Relaxed surfaces of SrHf2N3 (P-3m1)

Miller indices refer to the conventional cell with roughly a = 3.3 Å, c = 8.5 Å. A slab's termination, or an adsorbate's site, needn't be the most stable one. Unless it was free, the lattice is the bulk crystal's, which may come from another functional.

A (0001) slab (8 Hf, 12 N and 4 Sr atoms), relaxed in r2SCAN+rVV10:
24
Lattice="3.2718 0 0 0 5.667 0 0 0 32.4364" pbc="T T F"
Sr 0 0.119 7.79
N 1.636 4.783 9.487
N 0 1.834 9.619
Hf 0 3.745 10.507
Hf 1.636 0.965 10.633
N 1.636 2.853 11.945
N 0 5.642 11.975
Hf 0 1.898 13.309
Hf 1.636 4.719 13.287
N 1.636 0.947 14.408
N 0 3.775 14.406
Sr 0 0 16.218
Sr 1.636 2.834 16.218
N 0 1.892 18.03
N 1.636 4.72 18.028
Hf 1.636 0.948 19.15
Hf 0 3.769 19.127
N 0 0.025 20.461
N 1.636 2.814 20.492
Hf 1.636 4.702 21.804
Hf 0 1.922 21.93
N 0 3.833 22.817
N 1.636 0.884 22.95
Sr 0 5.548 24.647

A (0001) slab with Sr beyond the crystal's formula (4 Hf, 6 N and 3 Sr atoms), relaxed in r2SCAN+rVV10:
13
Lattice="3.2718 0 0 -1.6359 2.8335 0 0 0 32.4364" pbc="T T F"
Sr 0 0 7.759
N 0 1.889 9.483
Hf 1.636 0.945 10.611
N 0 0 11.96
Hf 0 1.889 13.297
N 1.636 0.945 14.403
Sr 0 0 16.218
N 0 1.889 18.033
Hf 1.636 0.945 19.139
N 0 0 20.476
Hf 0 1.889 21.825
N 1.636 0.945 22.954
Sr 0 0 24.677
